Relaxed structures from a DFT study of ZnMe2 adsorbed on Ru(0001), with a full layer of H in fcc hollows

They can include metastable forms and reference structures, such as a clean host or a free molecule. Learned potentials proposed many of the starting structures, and made any amorphous part.

A slab (C2H22Ru64Zn), relaxed in r2SCAN+rVV10 with the first 32 atoms held:
89
Lattice="10.788 0 0 -5.394 9.3427 0 0 0 28" pbc="T T F"
Ru 0 1.557 5
Ru 2.697 1.557 5
Ru 5.394 1.557 5
Ru 8.091 1.557 5
Ru -1.349 3.893 5
Ru 1.349 3.893 5
Ru 4.045 3.893 5
Ru 6.743 3.893 5
Ru -2.697 6.229 5
Ru 0 6.229 5
Ru 2.697 6.229 5
Ru 5.394 6.229 5
Ru -4.045 8.564 5
Ru -1.349 8.564 5
Ru 1.349 8.564 5
Ru 4.045 8.564 5
Ru 1.349 0.779 7.126
Ru 4.045 0.779 7.126
Ru 6.743 0.779 7.126
Ru 9.44 0.779 7.126
Ru 0 3.114 7.126
Ru 2.697 3.114 7.126
Ru 5.394 3.114 7.126
Ru 8.091 3.114 7.126
Ru -1.349 5.45 7.126
Ru 1.349 5.45 7.126
Ru 4.045 5.45 7.126
Ru 6.743 5.45 7.126
Ru -2.697 7.786 7.126
Ru 0 7.786 7.126
Ru 2.697 7.786 7.126
Ru 5.394 7.786 7.126
Ru 0.005 1.554 9.232
Ru 2.702 1.555 9.233
Ru 5.399 1.555 9.231
Ru 8.097 1.554 9.233
Ru -1.344 3.89 9.231
Ru 1.354 3.89 9.232
Ru 4.051 3.89 9.232
Ru 6.747 3.89 9.233
Ru -2.692 6.226 9.233
Ru 0.005 6.226 9.233
Ru 2.702 6.225 9.231
Ru 5.399 6.226 9.232
Ru -4.04 8.562 9.231
Ru -1.343 8.562 9.233
Ru 1.353 8.561 9.232
Ru 4.051 8.562 9.233
Ru 1.355 0.772 11.337
Ru 4.055 0.775 11.338
Ru 6.748 0.775 11.336
Ru 9.449 0.776 11.337
Ru 0.005 3.111 11.337
Ru 2.707 3.112 11.335
Ru 5.4 3.11 11.337
Ru 8.099 3.111 11.338
Ru -1.341 5.445 11.337
Ru 1.357 5.446 11.338
Ru 4.052 5.445 11.337
Ru 6.75 5.446 11.337
Ru -2.69 7.782 11.338
Ru 0.008 7.782 11.338
Ru 2.704 7.78 11.336
Ru 5.403 7.781 11.338
H 1.355 2.333 12.349
H -1.339 2.337 12.375
H 4.056 2.327 12.375
H 6.755 2.331 12.373
H -2.688 4.665 12.375
H 0.013 4.664 12.375
H 2.706 4.668 12.375
H 5.403 4.665 12.373
H -4.036 7.001 12.375
H -1.339 7.001 12.372
H 1.359 7.001 12.376
H 4.058 7.003 12.373
H -5.381 9.33 12.375
H -2.684 9.338 12.373
H 0.01 9.337 12.375
H 2.699 9.333 12.355
H 2.325 1.581 14.628
H 8.119 0.947 14.664
H 1.501 3.141 14.69
H 3.543 8.724 14.662
Zn -0.168 1.254 14.999
C 8.918 0.368 15.133
C 1.533 2.141 15.132
H 8.661 0.233 16.187
H 1.813 2.247 16.184

A slab (C2H22Ru64Zn), relaxed in r2SCAN+rVV10 with the first 32 atoms held:
89
Lattice="10.788 0 0 -5.394 9.3427 0 0 0 28" pbc="T T F"
Ru 0 1.557 5
Ru 2.697 1.557 5
Ru 5.394 1.557 5
Ru 8.091 1.557 5
Ru -1.349 3.893 5
Ru 1.349 3.893 5
Ru 4.045 3.893 5
Ru 6.743 3.893 5
Ru -2.697 6.229 5
Ru 0 6.229 5
Ru 2.697 6.229 5
Ru 5.394 6.229 5
Ru -4.045 8.564 5
Ru -1.349 8.564 5
Ru 1.349 8.564 5
Ru 4.045 8.564 5
Ru 1.349 0.779 7.126
Ru 4.045 0.779 7.126
Ru 6.743 0.779 7.126
Ru 9.44 0.779 7.126
Ru 0 3.114 7.126
Ru 2.697 3.114 7.126
Ru 5.394 3.114 7.126
Ru 8.091 3.114 7.126
Ru -1.349 5.45 7.126
Ru 1.349 5.45 7.126
Ru 4.045 5.45 7.126
Ru 6.743 5.45 7.126
Ru -2.697 7.786 7.126
Ru 0 7.786 7.126
Ru 2.697 7.786 7.126
Ru 5.394 7.786 7.126
Ru 0.006 1.554 9.232
Ru 2.702 1.554 9.231
Ru 5.399 1.554 9.233
Ru 8.096 1.555 9.232
Ru -1.343 3.89 9.232
Ru 1.353 3.89 9.232
Ru 4.051 3.89 9.231
Ru 6.747 3.89 9.232
Ru -2.692 6.226 9.233
Ru 0.005 6.226 9.232
Ru 2.702 6.226 9.233
Ru 5.399 6.226 9.233
Ru -4.04 8.562 9.232
Ru -1.344 8.562 9.232
Ru 1.353 8.562 9.232
Ru 4.051 8.561 9.232
Ru 1.355 0.772 11.342
Ru 4.055 0.775 11.336
Ru 6.75 0.774 11.338
Ru 9.446 0.776 11.336
Ru 0.007 3.111 11.338
Ru 2.706 3.112 11.334
Ru 5.401 3.111 11.337
Ru 8.098 3.11 11.337
Ru -1.34 5.445 11.337
Ru 1.356 5.445 11.338
Ru 4.053 5.445 11.338
Ru 6.749 5.446 11.338
Ru -2.689 7.782 11.339
Ru 0.008 7.782 11.337
Ru 2.704 7.782 11.337
Ru 5.402 7.779 11.333
H 0.013 0.004 12.365
H -1.337 2.331 12.375
H 1.353 2.328 12.361
H 4.059 2.331 12.368
H 6.751 2.33 12.373
H -2.688 4.665 12.373
H 0.011 4.663 12.376
H 2.708 4.668 12.374
H 5.404 4.667 12.375
H -4.027 6.997 12.373
H -1.34 7.003 12.373
H 1.358 7.001 12.374
H 4.048 6.997 12.366
H -2.689 9.333 12.371
H 0.011 9.338 12.375
H 2.707 9.338 12.372
H 3.27 1.289 14.614
H 5.175 7.493 14.632
H 2.1 2.608 14.686
H 3.991 8.8 14.672
Zn 0.94 0.372 15.012
C 2.374 1.647 15.127
C 4.91 8.429 15.132
H 2.633 1.82 16.176
H 4.694 8.199 16.179

A slab (C2H22Ru64Zn), relaxed in r2SCAN+rVV10 with the first 32 atoms held:
89
Lattice="10.788 0 0 -5.394 9.3427 0 0 0 28" pbc="T T F"
Ru 0 1.557 5
Ru 2.697 1.557 5
Ru 5.394 1.557 5
Ru 8.091 1.557 5
Ru -1.349 3.893 5
Ru 1.349 3.893 5
Ru 4.045 3.893 5
Ru 6.743 3.893 5
Ru -2.697 6.229 5
Ru 0 6.229 5
Ru 2.697 6.229 5
Ru 5.394 6.229 5
Ru -4.045 8.564 5
Ru -1.349 8.564 5
Ru 1.349 8.564 5
Ru 4.045 8.564 5
Ru 1.349 0.779 7.126
Ru 4.045 0.779 7.126
Ru 6.743 0.779 7.126
Ru 9.44 0.779 7.126
Ru 0 3.114 7.126
Ru 2.697 3.114 7.126
Ru 5.394 3.114 7.126
Ru 8.091 3.114 7.126
Ru -1.349 5.45 7.126
Ru 1.349 5.45 7.126
Ru 4.045 5.45 7.126
Ru 6.743 5.45 7.126
Ru -2.697 7.786 7.126
Ru 0 7.786 7.126
Ru 2.697 7.786 7.126
Ru 5.394 7.786 7.126
Ru 0.005 1.554 9.232
Ru 2.703 1.554 9.231
Ru 5.399 1.555 9.232
Ru 8.096 1.554 9.232
Ru -1.344 3.89 9.232
Ru 1.354 3.89 9.232
Ru 4.051 3.889 9.231
Ru 6.747 3.89 9.234
Ru -2.692 6.226 9.232
Ru 0.005 6.226 9.231
Ru 2.702 6.226 9.232
Ru 5.399 6.226 9.232
Ru -4.04 8.561 9.232
Ru -1.344 8.562 9.234
Ru 1.354 8.562 9.232
Ru 4.05 8.562 9.233
Ru 1.356 0.771 11.333
Ru 4.053 0.775 11.338
Ru 6.75 0.774 11.337
Ru 9.447 0.774 11.338
Ru 0.006 3.111 11.337
Ru 2.705 3.109 11.341
Ru 5.401 3.11 11.338
Ru 8.1 3.109 11.337
Ru -1.341 5.446 11.337
Ru 1.354 5.447 11.336
Ru 4.056 5.447 11.333
Ru 6.749 5.447 11.338
Ru -2.691 7.782 11.338
Ru 0.009 7.78 11.337
Ru 2.705 7.781 11.338
Ru 5.402 7.781 11.338
H -1.337 2.329 12.374
H 1.363 2.341 12.358
H 4.05 2.333 12.38
H 6.752 2.331 12.373
H -2.687 4.666 12.372
H 0.009 4.665 12.376
H 2.703 4.657 12.355
H 5.41 4.662 12.372
H -4.036 7.002 12.376
H -1.339 7.001 12.373
H 1.36 7.001 12.374
H 4.055 7.005 12.373
H -5.389 9.334 12.371
H -2.68 9.332 12.371
H 0.009 9.337 12.373
H 2.708 9.337 12.374
H 1.643 0.917 14.617
H 3.951 4.996 14.636
H 0.106 1.783 14.676
H 2.416 5.865 14.678
Zn 2.039 3.383 15.036
C 1.096 1.711 15.134
C 2.983 5.053 15.142
H 0.964 1.405 16.175
H 3.165 5.324 16.186

A slab (C2H22Ru64Zn), relaxed in r2SCAN+rVV10 with the first 32 atoms held:
89
Lattice="10.788 0 0 -5.394 9.3427 0 0 0 28" pbc="T T F"
Ru 0 1.557 5
Ru 2.697 1.557 5
Ru 5.394 1.557 5
Ru 8.091 1.557 5
Ru -1.349 3.893 5
Ru 1.349 3.893 5
Ru 4.045 3.893 5
Ru 6.743 3.893 5
Ru -2.697 6.229 5
Ru 0 6.229 5
Ru 2.697 6.229 5
Ru 5.394 6.229 5
Ru -4.045 8.564 5
Ru -1.349 8.564 5
Ru 1.349 8.564 5
Ru 4.045 8.564 5
Ru 1.349 0.779 7.126
Ru 4.045 0.779 7.126
Ru 6.743 0.779 7.126
Ru 9.44 0.779 7.126
Ru 0 3.114 7.126
Ru 2.697 3.114 7.126
Ru 5.394 3.114 7.126
Ru 8.091 3.114 7.126
Ru -1.349 5.45 7.126
Ru 1.349 5.45 7.126
Ru 4.045 5.45 7.126
Ru 6.743 5.45 7.126
Ru -2.697 7.786 7.126
Ru 0 7.786 7.126
Ru 2.697 7.786 7.126
Ru 5.394 7.786 7.126
Ru 0.004 1.545 9.227
Ru 2.697 1.556 9.23
Ru 5.401 1.556 9.217
Ru 8.099 1.552 9.232
Ru -1.34 3.893 9.229
Ru 1.351 3.89 9.234
Ru 4.046 3.892 9.232
Ru 6.748 3.895 9.232
Ru -2.698 6.229 9.235
Ru 0.004 6.225 9.228
Ru 2.706 6.229 9.229
Ru 5.402 6.246 9.247
Ru -4.053 8.554 9.231
Ru -1.348 8.558 9.228
Ru 1.35 8.563 9.223
Ru 4.066 8.556 9.241
Ru 1.347 0.791 11.339
Ru 4.089 0.796 11.309
Ru 6.741 0.776 11.326
Ru 9.431 0.789 11.332
Ru 0.004 3.118 11.331
Ru 2.701 3.111 11.338
Ru 5.396 3.11 11.324
Ru 8.098 3.104 11.327
Ru -1.338 5.439 11.333
Ru 1.356 5.442 11.334
Ru 4.038 5.411 11.314
Ru 6.762 5.425 11.326
Ru -2.676 7.772 11.344
Ru 0.011 7.782 11.326
Ru 2.665 7.791 11.314
Ru 5.404 7.752 11.749
H 2.794 0.025 12.313
H 3.904 6.976 12.278
H 5.405 0.004 12.373
H 8.098 0.003 12.369
H -0.033 0.103 12.423
H 1.358 2.31 12.378
H 4.059 2.323 12.374
H 6.751 2.328 12.36
H 9.438 2.335 12.37
H -2.68 4.656 12.37
H 0.007 4.665 12.373
H 2.699 4.657 12.38
H 5.412 4.657 12.363
H -3.922 6.926 12.398
H -1.345 7.008 12.372
H 1.35 7.004 12.372
Zn -3.845 9.015 13.686
C 5.104 7.354 13.93
H 4.556 6.418 14.022
H 4.506 8.149 14.377
H 6.019 7.196 14.513
C 2.065 0.075 15.505
H 2.705 0.958 15.529
H -2.779 8.578 15.935
H 1.182 0.261 16.119

A slab (C2H22Ru64Zn), relaxed in rev-vdW-DF2 with the first 32 atoms held:
89
Lattice="10.8452 0 0 -5.4226 9.3922 0 0 0 28.1484" pbc="T T F"
Ru 0 1.565 5.027
Ru 2.711 1.565 5.027
Ru 5.423 1.565 5.027
Ru 8.134 1.565 5.027
Ru -1.356 3.914 5.027
Ru 1.356 3.914 5.027
Ru 4.066 3.914 5.027
Ru 6.779 3.914 5.027
Ru -2.711 6.262 5.027
Ru 0 6.262 5.027
Ru 2.711 6.262 5.027
Ru 5.423 6.262 5.027
Ru -4.066 8.609 5.027
Ru -1.356 8.609 5.027
Ru 1.356 8.609 5.027
Ru 4.066 8.609 5.027
Ru 1.356 0.783 7.164
Ru 4.066 0.783 7.164
Ru 6.779 0.783 7.164
Ru 9.49 0.783 7.164
Ru 0 3.131 7.164
Ru 2.711 3.131 7.164
Ru 5.423 3.131 7.164
Ru 8.134 3.131 7.164
Ru -1.356 5.479 7.164
Ru 1.356 5.479 7.164
Ru 4.066 5.479 7.164
Ru 6.779 5.479 7.164
Ru -2.711 7.827 7.164
Ru 0 7.827 7.164
Ru 2.711 7.827 7.164
Ru 5.423 7.827 7.164
Ru 0.005 1.563 9.28
Ru 2.717 1.563 9.281
Ru 5.428 1.563 9.281
Ru 8.139 1.563 9.279
Ru -1.351 3.91 9.28
Ru 1.361 3.911 9.281
Ru 4.072 3.911 9.28
Ru 6.783 3.911 9.28
Ru -2.706 6.259 9.281
Ru 0.005 6.259 9.281
Ru 2.716 6.258 9.281
Ru 5.428 6.258 9.28
Ru -4.062 8.607 9.28
Ru -1.35 8.607 9.281
Ru 1.361 8.607 9.28
Ru 4.072 8.607 9.28
Ru 1.364 0.78 11.393
Ru 4.074 0.779 11.397
Ru 6.784 0.779 11.393
Ru 9.497 0.778 11.398
Ru 0.007 3.127 11.396
Ru 2.719 3.127 11.396
Ru 5.43 3.127 11.396
Ru 8.14 3.128 11.394
Ru -1.349 5.475 11.396
Ru 1.363 5.475 11.396
Ru 4.074 5.475 11.396
Ru 6.785 5.475 11.396
Ru -2.704 7.823 11.395
Ru 0.007 7.823 11.396
Ru 2.718 7.823 11.396
Ru 5.429 7.821 11.392
H 0.006 -0.001 12.433
H -1.344 2.341 12.437
H 1.364 2.344 12.442
H 4.077 2.342 12.442
H 6.786 2.344 12.437
H -2.703 4.691 12.442
H 0.009 4.689 12.442
H 2.722 4.691 12.441
H 5.432 4.691 12.442
H -4.056 7.038 12.438
H -1.346 7.039 12.441
H 1.367 7.041 12.442
H 4.073 7.038 12.441
H -2.703 9.387 12.44
H 0.008 9.387 12.442
H 2.724 9.385 12.436
H 7.35 0.883 14.804
H 8.301 2.388 14.802
H 5.9 7.771 14.808
H -3.991 9.272 14.853
Zn 9.809 0.381 15.248
C 8.173 1.416 15.303
C -4.827 8.735 15.327
H 7.876 1.605 16.346
H -4.552 8.528 16.373

A slab (C2H22Ru64Zn), relaxed in vdW-DF2 with the first 32 atoms held:
89
Lattice="11.1785 0 0 -5.5893 9.6809 0 0 0 29.0136" pbc="T T F"
Ru 0 1.613 5.181
Ru 2.795 1.613 5.181
Ru 5.589 1.613 5.181
Ru 8.384 1.613 5.181
Ru -1.398 4.034 5.181
Ru 1.398 4.034 5.181
Ru 4.191 4.034 5.181
Ru 6.987 4.034 5.181
Ru -2.795 6.455 5.181
Ru 0 6.455 5.181
Ru 2.795 6.455 5.181
Ru 5.589 6.455 5.181
Ru -4.191 8.874 5.181
Ru -1.398 8.874 5.181
Ru 1.398 8.874 5.181
Ru 4.191 8.874 5.181
Ru 1.398 0.807 7.384
Ru 4.191 0.807 7.384
Ru 6.987 0.807 7.384
Ru 9.782 0.807 7.384
Ru 0 3.227 7.384
Ru 2.795 3.227 7.384
Ru 5.589 3.227 7.384
Ru 8.384 3.227 7.384
Ru -1.398 5.647 7.384
Ru 1.398 5.647 7.384
Ru 4.191 5.647 7.384
Ru 6.987 5.647 7.384
Ru -2.795 8.068 7.384
Ru 0 8.068 7.384
Ru 2.795 8.068 7.384
Ru 5.589 8.068 7.384
Ru 0.006 1.611 9.565
Ru 2.8 1.611 9.566
Ru 5.595 1.611 9.566
Ru 8.389 1.611 9.565
Ru -1.392 4.031 9.566
Ru 1.403 4.031 9.566
Ru 4.197 4.031 9.566
Ru 6.992 4.031 9.566
Ru -2.789 6.451 9.566
Ru 0.005 6.451 9.566
Ru 2.8 6.451 9.566
Ru 5.595 6.451 9.566
Ru -4.186 8.871 9.566
Ru -1.392 8.871 9.567
Ru 1.403 8.871 9.566
Ru 4.197 8.871 9.565
Ru 1.405 0.805 11.744
Ru 4.198 0.803 11.748
Ru 6.992 0.804 11.745
Ru 9.789 0.803 11.745
Ru 0.007 3.223 11.747
Ru 2.801 3.223 11.748
Ru 5.597 3.223 11.748
Ru 8.389 3.224 11.745
Ru -1.391 5.644 11.748
Ru 1.404 5.644 11.747
Ru 4.199 5.644 11.747
Ru 6.993 5.644 11.748
Ru -2.788 8.064 11.747
Ru 0.006 8.064 11.748
Ru 2.801 8.063 11.747
Ru 5.595 8.062 11.744
H -1.389 2.416 12.764
H 1.402 2.418 12.771
H 4.198 2.417 12.77
H 6.993 2.417 12.768
H -2.789 4.837 12.77
H 0.006 4.835 12.77
H 2.802 4.837 12.769
H 5.596 4.837 12.77
H -4.186 7.257 12.768
H -1.39 7.257 12.77
H 1.405 7.259 12.77
H 4.197 7.258 12.771
H -5.588 9.68 12.761
H -2.788 9.678 12.767
H 0.006 9.678 12.77
H 2.802 9.676 12.762
H 1.716 0.073 15.317
H 7.889 0.793 15.305
H 8.74 2.347 15.297
H -4.723 8.201 15.318
Zn 10.392 0.435 15.776
C 8.659 1.384 15.807
C -4.645 9.167 15.822
H 8.344 1.562 16.838
H -4.33 8.996 16.853
